Relaxed crystal structures

PoTe (Fm-3m), relaxed in r2SCAN+rVV10:
{"group": "Fm-3m", "cell": {"a": 6.49}, "sites": [["Po", "4a", 0, 0, 0], ["Te", "4b", 0.5, 0.5, 0.5]]}

BiTe (R-3m), relaxed in r2SCAN+rVV10:
{"group": "R-3m", "cell": {"a": 4.546, "c": 22.206}, "sites": [["Bi", "6c", 0, 0, 0.3767], ["Te", "6c", 0, 0, 0.123]]}

BiTe (R3m), relaxed in r2SCAN+rVV10:
{"group": "R3m", "cell": {"a": 4.369, "c": 62.594}, "sites": [["Te", "3a", 0, 0, 0], ["Bi", "3a", 0, 0, 0.6949], ["Te", "3a", 0, 0, 0.3936], ["Bi", "3a", 0, 0, 0.0941], ["Te", "3a", 0, 0, 0.7883], ["Te", "3a", 0, 0, 0.4995], ["Bi", "3a", 0, 0, 0.1949], ["Te", "3a", 0, 0, 0.8924], ["Bi", "3a", 0, 0, 0.5966], ["Bi", "3a", 0, 0, 0.2905]]}
